Relaxed surfaces of LiVO3 (R-3)

Miller indices refer to the conventional cell with roughly a = 4.9 Å, c = 13.9 Å. A slab's termination, or an adsorbate's site, needn't be the most stable one. Unless it was free, the lattice is the bulk crystal's, which may come from another functional.

A (0001) slab (6 Li, 18 O and 6 V atoms), relaxed in r2SCAN+rVV10:
30
Lattice="4.8742 0 0 -2.4371 4.2212 0 0 0 27.858" pbc="T T F"
Li 0 0 7.716
O 3.08 0.014 8.235
O 0.91 1.547 8.235
O 3.322 2.66 8.235
V 0 2.814 8.939
V 2.437 1.407 9.635
O -0.881 1.56 10.358
O 1.527 2.679 10.358
O -0.646 4.204 10.358
Li 0 0 11.328
Li 0 2.814 11.904
O 3.356 0.138 12.862
O 0.878 1.246 12.862
O 3.077 2.838 12.862
V 2.437 1.407 13.568
V 0 0 14.29
O 1.559 0.161 14.996
O 3.955 1.269 14.996
O 1.797 2.791 14.996
Li 0 2.814 15.954
Li 2.437 1.407 16.53
O 0.646 1.424 17.5
O -1.527 2.95 17.5
O 0.881 4.068 17.5
V 0 0 18.223
V 0 2.814 18.919
O -0.643 1.393 19.623
O 1.553 2.968 19.623
O -0.91 4.082 19.623
Li 2.437 1.407 20.142

A (10-17) slab (12 Li, 36 O and 12 V atoms), relaxed in r2SCAN+rVV10:
60
Lattice="4.8742 0 0 -2.4371 10.8838 0 0 0 25.9536" pbc="T T F"
O -1.024 8.793 7.362
O 1.539 9.742 7.648
Li 0.01 0.545 7.896
O 1.829 0.369 8.412
V 0.018 9.627 8.422
O 2.978 6.561 8.576
V 2.504 8.151 8.601
O 4.019 1.841 9.021
O 0.84 7.998 9.21
O 1.582 2.911 9.501
Li 2.506 4.695 9.496
Li -0.138 6.335 9.578
O -1.517 8.96 9.819
V 2.486 1.094 10.216
V 0.053 2.702 10.194
O -0.604 4.327 10.198
O 0.693 10.391 10.31
O 0.919 0.979 10.938
O 1.514 5.679 10.871
Li 0.006 8.533 11.172
Li 2.456 10.069 11.24
O 3.374 1.96 11.416
O -0.885 6.668 11.387
O 1.792 8.113 12.024
O 0.65 3.326 12.115
V -0.012 4.908 12.098
V 2.414 6.517 12.071
O -0.926 9.517 12.678
O 3.316 4.748 12.819
Li -0.01 1.487 12.962
Li 2.447 2.909 12.992
O 1.558 10.532 13.135
O 0.926 5.763 13.276
O 1.787 1.071 13.838
O 3.082 7.167 13.93
V 2.46 8.763 13.883
V 0.012 10.372 13.855
O 3.937 2.436 14.537
O 0.885 8.612 14.567
Li 2.419 5.211 14.713
Li -0.006 6.747 14.781
O 1.518 3.417 15.016
O -1.514 9.601 15.083
O -0.693 4.89 15.644
V -0.048 3.302 15.738
O 3.041 0.069 15.756
V 2.384 1.694 15.76
O 1.517 6.32 16.135
Li 0.138 8.945 16.376
O 0.855 1.486 16.453
Li 2.369 10.585 16.458
O -0.84 7.282 16.744
O 3.292 2.556 16.933
V 2.37 7.129 17.352
O 1.896 8.719 17.378
O 0.608 4.027 17.542
V -0.018 5.653 17.532
Li 2.427 3.851 18.057
O 3.336 5.538 18.306
O 1.024 6.487 18.591

A (10-14) slab (8 Li, 24 O and 8 V atoms), relaxed in r2SCAN+rVV10:
40
Lattice="4.8742 0 0 0 7.2886 0 0 0 24.9729" pbc="T T F"
O 1.465 5.916 7.335
O 4.018 6.871 7.827
O 0.662 3.378 7.942
Li 0.145 1.305 8.328
V 0.186 4.914 8.329
V 2.58 6.436 8.547
O 3.351 4.659 8.787
Li 2.387 2.911 8.881
O 1.859 0.736 9.005
O 0.944 5.334 9.76
O 3.99 1.936 9.887
O 3.12 6.588 10.526
O 1.567 2.72 10.708
V 2.4 0.835 10.902
Li 2.397 4.597 11.019
V 4.829 2.417 11.292
Li 4.849 5.992 11.392
O 0.902 0.489 11.619
O 4.221 3.963 11.661
O 3.393 1.383 12.243
O 1.481 5.136 12.73
O 0.654 2.556 13.312
O 3.972 6.03 13.354
Li 0.025 0.527 13.581
V 0.045 4.102 13.681
Li 2.477 1.922 13.954
V 2.474 5.684 14.071
O 3.308 3.799 14.265
O 1.755 7.219 14.447
O 0.884 4.583 15.086
O 3.93 1.185 15.213
O 3.016 5.783 15.968
Li 2.487 3.608 16.092
O 1.524 1.861 16.185
V 2.294 0.084 16.426
V 4.689 1.606 16.644
Li 4.73 5.215 16.645
O 4.212 3.141 17.031
O 0.856 6.937 17.146
O 3.409 0.603 17.638

A (20-25) slab (14 Li, 42 O and 14 V atoms), relaxed in r2SCAN+rVV10:
70
Lattice="4.8742 0 0 -2.4371 11.631 0 0 0 26.8355" pbc="T T F"
O -1.739 8.495 7.26
O -0.942 11.021 7.339
O 4.041 0.118 8.044
Li -0.057 7.787 8.041
V 2.618 9.809 8.063
O 0.915 9.39 8.471
V 0.148 11.167 8.642
Li 0.132 1.63 8.936
O 0.55 3.714 9.02
O 1.342 6.3 8.987
O 1.869 0.963 9.479
O -1.464 9.828 9.547
O -0.953 6.976 9.647
Li 2.317 2.997 9.826
V 0.046 5.088 9.789
O 3.247 4.691 10.216
V 2.426 6.504 10.33
Li 0.019 8.811 10.54
O 3.998 1.861 10.608
O 0.701 10.818 10.616
O 1.798 7.937 11.092
O 0.897 5.233 11.238
V 2.411 0.576 11.343
Li 2.441 10.022 11.273
O 1.572 2.452 11.586
O 0.906 0.064 11.944
V -0.036 2.007 12.08
Li 2.407 4.179 12.276
O 3.081 6.237 12.308
O -0.914 8.889 12.339
O 3.396 0.788 12.777
O -0.652 3.433 12.781
Li -0.026 5.483 13.013
V 2.435 7.654 13.047
O 1.549 9.547 13.2
O 0.888 7.19 13.635
V 0.002 9.083 13.788
Li 2.463 11.255 13.822
O 0.652 1.674 14.055
O 1.478 4.319 14.059
O -1.523 7.848 14.497
O -0.644 10.501 14.527
Li 2.468 0.928 14.56
V 0.036 3.1 14.755
O -0.906 5.042 14.892
O 3.302 2.655 15.249
V 2.463 4.531 15.492
Li -0.004 6.716 15.563
O 1.54 11.505 15.597
O 0.639 8.801 15.743
O 0.876 3.246 16.228
O 1.736 5.92 16.22
Li 2.418 7.927 16.295
V 0.011 10.234 16.506
O 1.627 0.416 16.619
V 4.828 0.019 17.046
Li 2.557 2.109 17.009
O -1.484 9.762 17.189
O -0.973 6.909 17.289
O 3.005 4.144 17.356
O 4.324 1.393 17.816
O 1.095 10.438 17.848
Li -0.132 3.477 17.899
V 2.289 5.571 18.193
O 1.523 7.347 18.365
O 0.834 4.989 18.791
V -0.18 6.929 18.773
Li 2.494 8.95 18.795
O 3.379 5.716 19.496
O -0.698 8.243 19.576
